Relaxed structures from a DFT study of these cases:
- butanethiol adsorbed on bare TiC(100)
- the reaction BuSH → SBu* + H* (by S-H scission; BuSH = butanethiol) on bare TiC(100)
- the reaction BuSH → C4H9S* + H* (by C-H scission; BuSH = butanethiol) on bare TiC(100)

They can include metastable forms and reference structures, such as a clean host or a free molecule. Learned potentials proposed many of the starting structures, and made any amorphous part.

A slab (52 C and 52 Ti atoms), relaxed in r2SCAN+rVV10 with the first 52 atoms held:
104
Lattice="11.0156 0 0 0 11.0156 0 0 0 27.5" pbc="T T F"
C 0 0 6
Ti 2.118 0.424 6
C 4.237 0.847 6
Ti 6.355 1.271 6
C 8.473 1.695 6
Ti 10.592 2.118 6
C 1.695 2.542 6
Ti 3.813 2.966 6
C 5.931 3.389 6
Ti 8.05 3.813 6
C 10.168 4.237 6
Ti 1.271 4.66 6
C 3.389 5.084 6
Ti 5.508 5.508 6
C 7.626 5.931 6
Ti 9.745 6.355 6
C 0.847 6.779 6
Ti 2.966 7.203 6
C 5.084 7.626 6
Ti 7.203 8.05 6
C 9.321 8.473 6
Ti 0.424 8.897 6
C 2.542 9.321 6
Ti 4.66 9.745 6
C 6.779 10.168 6
Ti 8.897 10.592 6
Ti 0 0 8.16
C 2.118 0.424 8.16
Ti 4.237 0.847 8.16
C 6.355 1.271 8.16
Ti 8.473 1.695 8.16
C 10.592 2.118 8.16
Ti 1.695 2.542 8.16
C 3.813 2.966 8.16
Ti 5.931 3.389 8.16
C 8.05 3.813 8.16
Ti 10.168 4.237 8.16
C 1.271 4.66 8.16
Ti 3.389 5.084 8.16
C 5.508 5.508 8.16
Ti 7.626 5.931 8.16
C 9.745 6.355 8.16
Ti 0.847 6.779 8.16
C 2.966 7.203 8.16
Ti 5.084 7.626 8.16
C 7.203 8.05 8.16
Ti 9.321 8.473 8.16
C 0.424 8.897 8.16
Ti 2.542 9.321 8.16
C 4.66 9.745 8.16
Ti 6.779 10.168 8.16
C 8.897 10.592 8.16
C 0 0 10.32
Ti 2.118 0.424 10.298
C 4.237 0.847 10.32
Ti 6.355 1.271 10.298
C 8.474 1.695 10.32
Ti 10.592 2.119 10.298
C 1.695 2.542 10.32
Ti 3.813 2.966 10.298
C 5.932 3.39 10.32
Ti 8.05 3.813 10.298
C 10.168 4.237 10.32
Ti 1.271 4.66 10.298
C 3.39 5.084 10.32
Ti 5.508 5.508 10.298
C 7.626 5.932 10.32
Ti 9.744 6.355 10.298
C 0.847 6.779 10.32
Ti 2.966 7.203 10.298
C 5.084 7.626 10.32
Ti 7.202 8.05 10.298
C 9.321 8.473 10.32
Ti 0.424 8.897 10.299
C 2.542 9.32 10.32
Ti 4.66 9.745 10.298
C 6.779 10.168 10.32
Ti 8.897 10.592 10.298
Ti 0 0 12.399
Ti 4.237 0.847 12.399
Ti 8.473 1.695 12.399
Ti 1.695 2.542 12.399
Ti 5.932 3.39 12.4
Ti 10.168 4.237 12.399
Ti 3.39 5.084 12.399
Ti 7.626 5.932 12.399
Ti 0.847 6.779 12.399
Ti 5.084 7.627 12.399
Ti 9.321 8.474 12.4
Ti 2.542 9.321 12.399
Ti 6.779 10.168 12.4
C 2.118 0.424 12.502
C 6.355 1.271 12.503
C 10.591 2.119 12.503
C 3.813 2.966 12.502
C 8.05 3.813 12.502
C 1.271 4.66 12.501
C 5.508 5.508 12.503
C 9.744 6.355 12.503
C 2.966 7.202 12.502
C 7.202 8.05 12.503
C 0.424 8.897 12.501
C 4.66 9.745 12.502
C 8.897 10.592 12.502

A slab (56 C, 10 H, 1 S and 52 Ti atoms), relaxed in r2SCAN+rVV10 with the first 52 atoms held:
119
Lattice="11.0156 0 0 0 11.0156 0 0 0 27.5" pbc="T T F"
C 0 0 6
Ti 2.118 0.424 6
C 4.237 0.847 6
Ti 6.355 1.271 6
C 8.474 1.695 6
Ti 10.592 2.118 6
C 1.695 2.542 6
Ti 3.813 2.966 6
C 5.932 3.389 6
Ti 8.05 3.813 6
C 10.168 4.237 6
Ti 1.271 4.66 6
C 3.389 5.084 6
Ti 5.508 5.508 6
C 7.626 5.932 6
Ti 9.745 6.355 6
C 0.847 6.779 6
Ti 2.966 7.203 6
C 5.084 7.626 6
Ti 7.203 8.05 6
C 9.321 8.474 6
Ti 0.424 8.897 6
C 2.542 9.321 6
Ti 4.66 9.745 6
C 6.779 10.168 6
Ti 8.897 10.592 6
Ti 0 0 8.16
C 2.118 0.424 8.16
Ti 4.237 0.847 8.16
C 6.355 1.271 8.16
Ti 8.474 1.695 8.16
C 10.592 2.118 8.16
Ti 1.695 2.542 8.16
C 3.813 2.966 8.16
Ti 5.932 3.389 8.16
C 8.05 3.813 8.16
Ti 10.168 4.237 8.16
C 1.271 4.66 8.16
Ti 3.389 5.084 8.16
C 5.508 5.508 8.16
Ti 7.626 5.932 8.16
C 9.745 6.355 8.16
Ti 0.847 6.779 8.16
C 2.966 7.203 8.16
Ti 5.084 7.626 8.16
C 7.203 8.05 8.16
Ti 9.321 8.474 8.16
C 0.424 8.897 8.16
Ti 2.542 9.321 8.16
C 4.66 9.745 8.16
Ti 6.779 10.168 8.16
C 8.897 10.592 8.16
Ti 2.118 0.423 10.297
C 4.237 0.848 10.32
Ti 6.355 1.271 10.296
C 8.474 1.696 10.318
Ti 10.592 2.12 10.296
C 1.695 2.543 10.32
Ti 3.813 2.966 10.297
C 5.932 3.389 10.319
Ti 8.051 3.812 10.295
C 10.168 4.236 10.319
Ti 1.271 4.66 10.296
C 3.39 5.084 10.32
Ti 5.508 5.507 10.295
C 7.627 5.933 10.32
Ti 9.743 6.364 10.305
C 0.846 6.78 10.322
Ti 2.967 7.203 10.297
C 5.083 7.626 10.317
Ti 7.212 8.053 10.304
C 9.321 8.474 10.321
Ti 0.415 8.896 10.306
C 2.542 9.32 10.319
Ti 4.659 9.744 10.296
C 6.78 10.167 10.318
Ti 8.9 10.583 10.305
C -0.001 11.014 10.322
Ti 0.004 0.007 12.398
Ti 4.236 0.847 12.399
Ti 8.474 1.694 12.394
Ti 1.696 2.543 12.399
Ti 5.932 3.389 12.398
Ti 10.168 4.239 12.396
Ti 3.391 5.084 12.399
Ti 7.623 5.926 12.391
Ti 0.853 6.776 12.395
Ti 5.086 7.628 12.392
Ti 2.541 9.32 12.397
Ti 6.775 10.173 12.391
C 2.119 0.425 12.502
C 6.355 1.272 12.502
C 10.594 2.119 12.503
C 3.813 2.966 12.504
C 8.048 3.813 12.503
C 1.273 4.66 12.502
C 5.509 5.507 12.504
C 9.747 6.343 12.509
C 2.966 7.201 12.504
C 7.19 8.047 12.501
Ti 9.32 8.477 12.481
C 0.434 8.898 12.508
C 4.66 9.745 12.501
C 8.896 10.605 12.5
H 7.117 10.268 14.833
H 4.991 0.553 15.188
H 7.127 7.736 15.179
S 9.373 8.581 15.183
H 9.75 7.313 15.425
H 5.017 9.058 15.411
C 7.666 8.432 15.825
C 6.991 9.792 15.818
C 5.506 9.703 16.15
C 4.837 0.053 16.15
H 3.762 10.991 16.323
H 7.499 10.465 16.517
H 7.72 8.031 16.838
H 5.26 0.703 16.92
H 5.377 9.219 17.125

A slab (56 C, 10 H, 1 S and 52 Ti atoms), relaxed in r2SCAN+rVV10 with the first 52 atoms held:
119
Lattice="11.0156 0 0 0 11.0156 0 0 0 27.5" pbc="T T F"
C 0 0 6
Ti 2.118 0.424 6
C 4.237 0.847 6
Ti 6.355 1.271 6
C 8.474 1.695 6
Ti 10.592 2.118 6
C 1.695 2.542 6
Ti 3.813 2.966 6
C 5.932 3.389 6
Ti 8.05 3.813 6
C 10.168 4.237 6
Ti 1.271 4.66 6
C 3.389 5.084 6
Ti 5.508 5.508 6
C 7.626 5.932 6
Ti 9.745 6.355 6
C 0.847 6.779 6
Ti 2.966 7.203 6
C 5.084 7.626 6
Ti 7.203 8.05 6
C 9.321 8.474 6
Ti 0.424 8.897 6
C 2.542 9.321 6
Ti 4.66 9.745 6
C 6.779 10.168 6
Ti 8.897 10.592 6
Ti 0 0 8.16
C 2.118 0.424 8.16
Ti 4.237 0.847 8.16
C 6.355 1.271 8.16
Ti 8.474 1.695 8.16
C 10.592 2.118 8.16
Ti 1.695 2.542 8.16
C 3.813 2.966 8.16
Ti 5.932 3.389 8.16
C 8.05 3.813 8.16
Ti 10.168 4.237 8.16
C 1.271 4.66 8.16
Ti 3.389 5.084 8.16
C 5.508 5.508 8.16
Ti 7.626 5.932 8.16
C 9.745 6.355 8.16
Ti 0.847 6.779 8.16
C 2.966 7.203 8.16
Ti 5.084 7.626 8.16
C 7.203 8.05 8.16
Ti 9.321 8.474 8.16
C 0.424 8.897 8.16
Ti 2.542 9.321 8.16
C 4.66 9.745 8.16
Ti 6.779 10.168 8.16
C 8.897 10.592 8.16
C 0.001 0.001 10.318
Ti 2.117 0.432 10.305
C 4.236 0.848 10.322
Ti 6.355 1.272 10.297
C 8.473 1.695 10.317
Ti 10.602 2.12 10.304
C 1.695 2.542 10.321
Ti 3.804 2.964 10.306
C 5.932 3.39 10.32
Ti 8.048 3.813 10.296
C 10.169 4.237 10.32
Ti 1.273 4.652 10.304
C 3.389 5.083 10.321
Ti 5.508 5.508 10.297
C 7.626 5.932 10.32
Ti 9.745 6.356 10.296
C 0.847 6.779 10.318
Ti 2.965 7.204 10.296
C 5.084 7.626 10.32
Ti 7.202 8.05 10.298
C 9.321 8.473 10.319
Ti 0.424 8.895 10.296
C 2.543 9.32 10.318
Ti 4.66 9.744 10.296
C 6.779 10.168 10.319
Ti 8.897 10.592 10.295
Ti 4.242 0.842 12.398
Ti 8.476 1.695 12.392
Ti 5.931 3.389 12.399
Ti 10.164 4.241 12.391
Ti 3.393 5.089 12.394
Ti 7.626 5.932 12.399
Ti 0.848 6.777 12.396
Ti 5.084 7.627 12.399
Ti 9.321 8.474 12.399
Ti 2.542 9.322 12.395
Ti 6.78 10.168 12.397
Ti 11.013 11.01 12.39
C 2.123 0.41 12.499
C 6.356 1.27 12.503
C 10.579 2.117 12.501
Ti 1.695 2.539 12.48
C 3.824 2.969 12.508
C 8.051 3.815 12.505
C 1.268 4.672 12.508
C 5.508 5.509 12.502
C 9.744 6.356 12.503
C 2.967 7.202 12.503
C 7.202 8.05 12.505
C 0.424 8.897 12.501
C 4.662 9.744 12.502
C 8.897 10.591 12.498
H 0.301 0.063 14.816
S 1.796 2.437 15.181
H 10.411 2.43 15.193
H 9.818 9.095 15.151
H 8.92 0.435 15.359
H 1.705 3.751 15.453
C 0.002 0.451 15.802
C 0.151 1.962 15.828
C 9.594 0.004 16.109
C 9.454 9.504 16.099
H 8.414 9.196 16.221
H 0.708 11.009 16.503
H 0.066 2.343 16.847
H 10.044 9.045 16.895
H 9.283 0.406 17.08

A slab (56 C, 10 H, 1 S and 52 Ti atoms), relaxed in r2SCAN+rVV10 with the first 52 atoms held:
119
Lattice="11.0156 0 0 0 11.0156 0 0 0 27.5" pbc="T T F"
C 0 0 6
Ti 2.118 0.424 6
C 4.237 0.847 6
Ti 6.355 1.271 6
C 8.474 1.695 6
Ti 10.592 2.118 6
C 1.695 2.542 6
Ti 3.813 2.966 6
C 5.932 3.389 6
Ti 8.05 3.813 6
C 10.168 4.237 6
Ti 1.271 4.66 6
C 3.389 5.084 6
Ti 5.508 5.508 6
C 7.626 5.932 6
Ti 9.745 6.355 6
C 0.847 6.779 6
Ti 2.966 7.203 6
C 5.084 7.626 6
Ti 7.203 8.05 6
C 9.321 8.474 6
Ti 0.424 8.897 6
C 2.542 9.321 6
Ti 4.66 9.745 6
C 6.779 10.168 6
Ti 8.897 10.592 6
Ti 0 0 8.16
C 2.118 0.424 8.16
Ti 4.237 0.847 8.16
C 6.355 1.271 8.16
Ti 8.474 1.695 8.16
C 10.592 2.118 8.16
Ti 1.695 2.542 8.16
C 3.813 2.966 8.16
Ti 5.932 3.389 8.16
C 8.05 3.813 8.16
Ti 10.168 4.237 8.16
C 1.271 4.66 8.16
Ti 3.389 5.084 8.16
C 5.508 5.508 8.16
Ti 7.626 5.932 8.16
C 9.745 6.355 8.16
Ti 0.847 6.779 8.16
C 2.966 7.203 8.16
Ti 5.084 7.626 8.16
C 7.203 8.05 8.16
Ti 9.321 8.474 8.16
C 0.424 8.897 8.16
Ti 2.542 9.321 8.16
C 4.66 9.745 8.16
Ti 6.779 10.168 8.16
C 8.897 10.592 8.16
C 0.003 0.001 10.342
Ti 2.108 0.41 10.316
C 4.234 0.847 10.33
Ti 6.362 1.276 10.286
C 8.47 1.699 10.318
Ti 10.586 2.127 10.292
C 1.694 2.542 10.331
Ti 3.817 2.968 10.296
C 5.933 3.393 10.315
Ti 8.047 3.817 10.291
C 10.167 4.239 10.317
Ti 1.272 4.662 10.281
C 3.393 5.087 10.317
Ti 5.511 5.507 10.29
C 7.627 5.932 10.316
Ti 9.74 6.351 10.292
C 0.85 6.779 10.328
Ti 2.975 7.196 10.292
C 5.09 7.625 10.318
Ti 7.198 8.047 10.287
C 9.323 8.475 10.327
Ti 0.423 8.896 10.317
C 2.542 9.324 10.347
Ti 4.67 9.744 10.292
C 6.781 10.17 10.317
Ti 8.89 10.597 10.291
Ti 10.938 0.062 12.426
Ti 4.301 0.866 12.382
Ti 8.46 1.714 12.393
Ti 1.69 2.605 12.378
Ti 5.936 3.402 12.391
Ti 10.159 4.246 12.391
Ti 3.404 5.086 12.391
Ti 7.627 5.928 12.395
Ti 0.855 6.738 12.38
Ti 5.104 7.616 12.394
Ti 9.277 8.463 12.379
Ti 2.63 9.275 12.424
Ti 6.785 10.17 12.391
C 6.357 1.279 12.503
C 10.578 2.142 12.503
C 3.822 2.984 12.498
C 8.048 3.819 12.501
C 1.276 4.667 12.5
C 5.517 5.509 12.505
C 9.74 6.349 12.499
C 2.988 7.199 12.505
C 7.209 8.051 12.496
C 0.413 8.879 12.537
C 4.688 9.738 12.5
C 8.887 10.608 12.504
C 2.142 0.45 12.592
H 0.249 8.622 13.614
S 1.684 10.892 14.221
H 4.35 1.042 14.646
H 1.993 2.12 15.028
C 2.317 1.14 15.396
H 6.335 2.21 15.501
C 3.817 1.091 15.607
H 4.041 3.21 15.759
H 4.093 0.172 16.133
H 1.775 0.946 16.326
C 4.34 2.325 16.332
C 5.855 2.297 16.48
H 6.224 3.206 16.958
H 6.178 1.443 17.08
H 3.859 2.408 17.313

A slab (56 C, 10 H, 1 S and 52 Ti atoms), relaxed in r2SCAN+rVV10 with the first 52 atoms held:
119
Lattice="11.0156 0 0 0 11.0156 0 0 0 27.5" pbc="T T F"
C 0 0 6
Ti 2.118 0.424 6
C 4.237 0.847 6
Ti 6.355 1.271 6
C 8.474 1.695 6
Ti 10.592 2.118 6
C 1.695 2.542 6
Ti 3.813 2.966 6
C 5.932 3.389 6
Ti 8.05 3.813 6
C 10.168 4.237 6
Ti 1.271 4.66 6
C 3.389 5.084 6
Ti 5.508 5.508 6
C 7.626 5.932 6
Ti 9.745 6.355 6
C 0.847 6.779 6
Ti 2.966 7.203 6
C 5.084 7.626 6
Ti 7.203 8.05 6
C 9.321 8.474 6
Ti 0.424 8.897 6
C 2.542 9.321 6
Ti 4.66 9.745 6
C 6.779 10.168 6
Ti 8.897 10.592 6
Ti 0 0 8.16
C 2.118 0.424 8.16
Ti 4.237 0.847 8.16
C 6.355 1.271 8.16
Ti 8.474 1.695 8.16
C 10.592 2.118 8.16
Ti 1.695 2.542 8.16
C 3.813 2.966 8.16
Ti 5.932 3.389 8.16
C 8.05 3.813 8.16
Ti 10.168 4.237 8.16
C 1.271 4.66 8.16
Ti 3.389 5.084 8.16
C 5.508 5.508 8.16
Ti 7.626 5.932 8.16
C 9.745 6.355 8.16
Ti 0.847 6.779 8.16
C 2.966 7.203 8.16
Ti 5.084 7.626 8.16
C 7.203 8.05 8.16
Ti 9.321 8.474 8.16
C 0.424 8.897 8.16
Ti 2.542 9.321 8.16
C 4.66 9.745 8.16
Ti 6.779 10.168 8.16
C 8.897 10.592 8.16
C 0.001 -0.001 10.323
Ti 2.12 0.415 10.305
C 4.236 0.847 10.319
Ti 6.356 1.271 10.295
C 8.473 1.695 10.32
Ti 10.592 2.118 10.297
C 1.695 2.543 10.319
Ti 3.813 2.968 10.296
C 5.932 3.39 10.319
Ti 8.05 3.813 10.297
C 10.168 4.236 10.319
Ti 1.271 4.659 10.296
C 3.39 5.083 10.318
Ti 5.508 5.508 10.295
C 7.626 5.931 10.319
Ti 9.744 6.355 10.295
C 0.848 6.78 10.32
Ti 2.964 7.211 10.304
C 5.083 7.627 10.319
Ti 7.204 8.05 10.296
C 9.321 8.474 10.319
Ti 0.432 8.899 10.305
C 2.542 9.321 10.32
Ti 4.651 9.742 10.303
C 6.78 10.169 10.317
Ti 8.897 10.592 10.296
Ti 11.011 0.003 12.399
Ti 4.24 0.853 12.388
Ti 8.473 1.695 12.399
Ti 1.696 2.54 12.396
Ti 5.932 3.391 12.398
Ti 10.168 4.236 12.398
Ti 3.388 5.086 12.396
Ti 7.627 5.932 12.396
Ti 0.843 6.773 12.393
Ti 5.088 7.623 12.392
Ti 9.322 8.473 12.397
Ti 6.777 10.168 12.393
C 2.119 0.437 12.501
C 6.355 1.273 12.504
C 10.591 2.118 12.502
C 3.815 2.966 12.502
C 8.05 3.813 12.504
C 1.269 4.66 12.503
C 5.509 5.508 12.504
C 9.743 6.354 12.503
C 2.967 7.19 12.504
C 7.202 8.05 12.5
C 0.412 8.893 12.507
Ti 2.542 9.319 12.477
C 4.671 9.749 12.499
C 8.897 10.593 12.505
H 4.877 8.062 14.884
S 2.375 9.48 15.155
H 4.455 10.57 15.198
H 7.236 7.114 15.34
H 6.758 9.586 15.303
H 2.283 8.195 15.548
C 4.039 9.792 15.844
C 4.947 8.576 15.852
C 6.4 8.946 16.122
C 7.298 7.725 16.245
H 8.342 8.01 16.381
H 4.594 7.856 16.599
H 3.922 10.203 16.848
H 6.463 9.554 17.031
H 7.003 7.103 17.093

A slab (56 C, 10 H, 1 S and 52 Ti atoms), relaxed in r2SCAN+rVV10 with the first 52 atoms held:
119
Lattice="11.0156 0 0 0 11.0156 0 0 0 27.5" pbc="T T F"
C 0 0 6
Ti 2.118 0.424 6
C 4.237 0.847 6
Ti 6.355 1.271 6
C 8.474 1.695 6
Ti 10.592 2.118 6
C 1.695 2.542 6
Ti 3.813 2.966 6
C 5.932 3.389 6
Ti 8.05 3.813 6
C 10.168 4.237 6
Ti 1.271 4.66 6
C 3.389 5.084 6
Ti 5.508 5.508 6
C 7.626 5.932 6
Ti 9.745 6.355 6
C 0.847 6.779 6
Ti 2.966 7.203 6
C 5.084 7.626 6
Ti 7.203 8.05 6
C 9.321 8.474 6
Ti 0.424 8.897 6
C 2.542 9.321 6
Ti 4.66 9.745 6
C 6.779 10.168 6
Ti 8.897 10.592 6
Ti 0 0 8.16
C 2.118 0.424 8.16
Ti 4.237 0.847 8.16
C 6.355 1.271 8.16
Ti 8.474 1.695 8.16
C 10.592 2.118 8.16
Ti 1.695 2.542 8.16
C 3.813 2.966 8.16
Ti 5.932 3.389 8.16
C 8.05 3.813 8.16
Ti 10.168 4.237 8.16
C 1.271 4.66 8.16
Ti 3.389 5.084 8.16
C 5.508 5.508 8.16
Ti 7.626 5.932 8.16
C 9.745 6.355 8.16
Ti 0.847 6.779 8.16
C 2.966 7.203 8.16
Ti 5.084 7.626 8.16
C 7.203 8.05 8.16
Ti 9.321 8.474 8.16
C 0.424 8.897 8.16
Ti 2.542 9.321 8.16
C 4.66 9.745 8.16
Ti 6.779 10.168 8.16
C 8.897 10.592 8.16
C 0.001 0.001 10.326
Ti 2.12 0.429 10.298
C 4.238 0.85 10.317
Ti 6.355 1.273 10.295
C 8.473 1.695 10.317
Ti 10.592 2.126 10.292
C 1.695 2.543 10.316
Ti 3.813 2.968 10.296
C 5.931 3.39 10.317
Ti 8.048 3.814 10.294
C 10.17 4.238 10.32
Ti 1.268 4.675 10.311
C 3.387 5.086 10.324
Ti 5.51 5.506 10.295
C 7.623 5.929 10.314
Ti 9.76 6.355 10.313
C 0.848 6.78 10.319
Ti 2.952 7.197 10.315
C 5.09 7.627 10.314
Ti 7.197 8.047 10.292
C 9.324 8.471 10.333
Ti 0.427 8.873 10.326
C 2.54 9.318 10.331
Ti 4.667 9.745 10.291
C 6.778 10.169 10.317
Ti 8.895 10.596 10.296
Ti 11.011 0.041 12.386
Ti 4.24 0.855 12.396
Ti 8.469 1.698 12.396
Ti 1.696 2.55 12.397
Ti 5.932 3.389 12.398
Ti 10.16 4.232 12.4
Ti 3.4 5.08 12.404
Ti 7.627 5.926 12.393
Ti 5.085 7.621 12.392
Ti 9.277 8.47 12.394
Ti 2.589 9.335 12.394
Ti 6.778 10.173 12.396
C 2.128 0.433 12.493
C 6.355 1.272 12.499
C 10.588 2.12 12.498
C 3.817 2.966 12.498
C 8.047 3.807 12.496
C 1.273 4.636 12.493
C 5.51 5.504 12.499
C 9.719 6.332 12.494
C 2.998 7.2 12.485
C 7.203 8.051 12.494
C 0.425 8.938 12.496
C 4.667 9.749 12.496
C 8.889 10.596 12.498
Ti 0.857 6.735 12.593
H 0.283 8.631 13.569
H 2.602 8.482 14.742
S 0.777 6.928 15.063
H 0.483 9.885 15.197
H 2.853 10.791 15.392
H 0.888 1.304 15.567
C 1.892 8.286 15.563
C 1.187 9.571 15.981
C 2.168 10.71 16.246
H 2.508 7.917 16.387
C 1.469 1.03 16.454
H 2.183 1.833 16.643
H 0.573 9.379 16.866
H 2.787 10.464 17.115
H 0.777 0.99 17.299

A slab (56 C, 10 H, 1 S and 52 Ti atoms), relaxed in r2SCAN+rVV10 with the first 52 atoms held:
119
Lattice="11.0156 0 0 0 11.0156 0 0 0 27.5" pbc="T T F"
C 0 0 6
Ti 2.118 0.424 6
C 4.237 0.847 6
Ti 6.355 1.271 6
C 8.474 1.695 6
Ti 10.592 2.118 6
C 1.695 2.542 6
Ti 3.813 2.966 6
C 5.932 3.389 6
Ti 8.05 3.813 6
C 10.168 4.237 6
Ti 1.271 4.66 6
C 3.389 5.084 6
Ti 5.508 5.508 6
C 7.626 5.932 6
Ti 9.745 6.355 6
C 0.847 6.779 6
Ti 2.966 7.203 6
C 5.084 7.626 6
Ti 7.203 8.05 6
C 9.321 8.474 6
Ti 0.424 8.897 6
C 2.542 9.321 6
Ti 4.66 9.745 6
C 6.779 10.168 6
Ti 8.897 10.592 6
Ti 0 0 8.16
C 2.118 0.424 8.16
Ti 4.237 0.847 8.16
C 6.355 1.271 8.16
Ti 8.474 1.695 8.16
C 10.592 2.118 8.16
Ti 1.695 2.542 8.16
C 3.813 2.966 8.16
Ti 5.932 3.389 8.16
C 8.05 3.813 8.16
Ti 10.168 4.237 8.16
C 1.271 4.66 8.16
Ti 3.389 5.084 8.16
C 5.508 5.508 8.16
Ti 7.626 5.932 8.16
C 9.745 6.355 8.16
Ti 0.847 6.779 8.16
C 2.966 7.203 8.16
Ti 5.084 7.626 8.16
C 7.203 8.05 8.16
Ti 9.321 8.474 8.16
C 0.424 8.897 8.16
Ti 2.542 9.321 8.16
C 4.66 9.745 8.16
Ti 6.779 10.168 8.16
C 8.897 10.592 8.16
C 11.014 0.009 10.319
Ti 2.126 0.418 10.306
C 4.234 0.841 10.323
Ti 6.353 1.271 10.295
C 8.472 1.696 10.316
Ti 10.593 2.128 10.29
C 1.697 2.543 10.32
Ti 3.813 2.966 10.296
C 5.934 3.387 10.316
Ti 8.05 3.813 10.294
C 10.173 4.241 10.323
Ti 1.272 4.668 10.305
C 3.393 5.074 10.311
Ti 5.512 5.501 10.287
C 7.63 5.928 10.315
Ti 9.754 6.354 10.304
C 0.85 6.784 10.342
Ti 2.954 7.209 10.32
C 5.094 7.625 10.312
Ti 7.194 8.046 10.288
C 9.316 8.472 10.32
Ti 0.436 8.892 10.332
C 2.539 9.318 10.34
Ti 4.654 9.741 10.305
C 6.775 10.169 10.318
Ti 8.887 10.599 10.287
Ti 11 0.049 12.368
Ti 4.24 0.849 12.404
Ti 8.468 1.699 12.393
Ti 1.7 2.542 12.398
Ti 5.936 3.385 12.397
Ti 10.168 4.238 12.403
Ti 3.409 5.073 12.387
Ti 7.631 5.923 12.391
C 3.044 7.147 12.427
Ti 5.099 7.606 12.387
Ti 9.27 8.471 12.372
C 0.367 8.939 12.445
Ti 6.774 10.17 12.396
C 2.124 0.424 12.516
C 6.354 1.27 12.499
C 10.592 2.125 12.493
C 3.823 2.956 12.497
C 8.054 3.809 12.498
C 1.28 4.654 12.505
C 5.525 5.495 12.493
C 9.75 6.344 12.511
Ti 0.874 6.752 12.513
C 7.207 8.043 12.49
Ti 2.586 9.306 12.514
C 4.667 9.74 12.504
C 8.879 10.603 12.492
H 0.018 9.196 13.474
S 1.894 7.945 14.643
H 9.923 7.955 14.849
H 0.572 9.91 15.208
C 0.68 8.908 15.644
H 7.546 8.321 15.654
C 10.337 8.254 15.826
H 9.266 10.106 15.995
H 10.455 7.307 16.364
C 9.338 9.158 16.541
C 7.956 8.527 16.647
H 1.163 9.059 16.613
H 7.994 7.581 17.192
H 7.256 9.184 17.165
H 9.719 9.404 17.537

A slab (56 C, 10 H, 1 S and 52 Ti atoms), relaxed in r2SCAN+rVV10 with the first 52 atoms held:
119
Lattice="11.0156 0 0 0 11.0156 0 0 0 27.5" pbc="T T F"
C 0 0 6
Ti 2.118 0.424 6
C 4.237 0.847 6
Ti 6.355 1.271 6
C 8.474 1.695 6
Ti 10.592 2.118 6
C 1.695 2.542 6
Ti 3.813 2.966 6
C 5.932 3.389 6
Ti 8.05 3.813 6
C 10.168 4.237 6
Ti 1.271 4.66 6
C 3.389 5.084 6
Ti 5.508 5.508 6
C 7.626 5.932 6
Ti 9.745 6.355 6
C 0.847 6.779 6
Ti 2.966 7.203 6
C 5.084 7.626 6
Ti 7.203 8.05 6
C 9.321 8.474 6
Ti 0.424 8.897 6
C 2.542 9.321 6
Ti 4.66 9.745 6
C 6.779 10.168 6
Ti 8.897 10.592 6
Ti 0 0 8.16
C 2.118 0.424 8.16
Ti 4.237 0.847 8.16
C 6.355 1.271 8.16
Ti 8.474 1.695 8.16
C 10.592 2.118 8.16
Ti 1.695 2.542 8.16
C 3.813 2.966 8.16
Ti 5.932 3.389 8.16
C 8.05 3.813 8.16
Ti 10.168 4.237 8.16
C 1.271 4.66 8.16
Ti 3.389 5.084 8.16
C 5.508 5.508 8.16
Ti 7.626 5.932 8.16
C 9.745 6.355 8.16
Ti 0.847 6.779 8.16
C 2.966 7.203 8.16
Ti 5.084 7.626 8.16
C 7.203 8.05 8.16
Ti 9.321 8.474 8.16
C 0.424 8.897 8.16
Ti 2.542 9.321 8.16
C 4.66 9.745 8.16
Ti 6.779 10.168 8.16
C 8.897 10.592 8.16
C 0.003 0.001 10.343
Ti 2.109 0.409 10.316
C 4.235 0.847 10.331
Ti 6.361 1.275 10.287
C 8.47 1.699 10.318
Ti 10.586 2.127 10.292
C 1.694 2.542 10.332
Ti 3.817 2.967 10.296
C 5.934 3.393 10.315
Ti 8.048 3.816 10.291
C 10.166 4.239 10.317
Ti 1.272 4.662 10.281
C 3.393 5.088 10.316
Ti 5.511 5.507 10.29
C 7.627 5.932 10.316
Ti 9.739 6.351 10.291
C 0.85 6.779 10.328
Ti 2.975 7.196 10.292
C 5.09 7.625 10.317
Ti 7.198 8.047 10.287
C 9.322 8.475 10.326
Ti 0.423 8.897 10.317
C 2.542 9.324 10.346
Ti 4.669 9.744 10.293
C 6.782 10.17 10.318
Ti 8.889 10.597 10.291
Ti 10.937 0.063 12.425
Ti 4.302 0.866 12.388
Ti 8.46 1.714 12.394
Ti 1.689 2.606 12.378
Ti 5.937 3.403 12.389
Ti 10.158 4.246 12.391
Ti 3.404 5.085 12.391
Ti 7.627 5.929 12.394
Ti 0.855 6.738 12.379
Ti 5.104 7.616 12.393
Ti 9.277 8.463 12.378
Ti 2.631 9.273 12.425
Ti 6.786 10.169 12.391
C 6.358 1.28 12.505
C 10.578 2.143 12.504
C 3.821 2.986 12.496
C 8.047 3.819 12.499
C 1.275 4.667 12.498
C 5.517 5.509 12.502
C 9.739 6.349 12.5
C 2.987 7.198 12.505
C 7.209 8.052 12.496
C 0.412 8.88 12.533
C 4.689 9.737 12.502
C 8.887 10.609 12.505
C 2.142 0.453 12.595
H 0.238 8.612 13.607
S 1.696 10.86 14.212
H 4.376 1.302 14.648
H 2.049 2.018 15.172
C 2.392 1.016 15.443
C 3.899 0.926 15.568
H 4.687 3.606 15.577
H 4.195 10.896 15.683
H 1.899 0.734 16.379
C 4.251 3.271 16.522
H 3.193 3.541 16.506
C 4.458 1.773 16.714
H 5.528 1.562 16.794
H 4.721 3.836 17.328
H 4.007 1.445 17.657
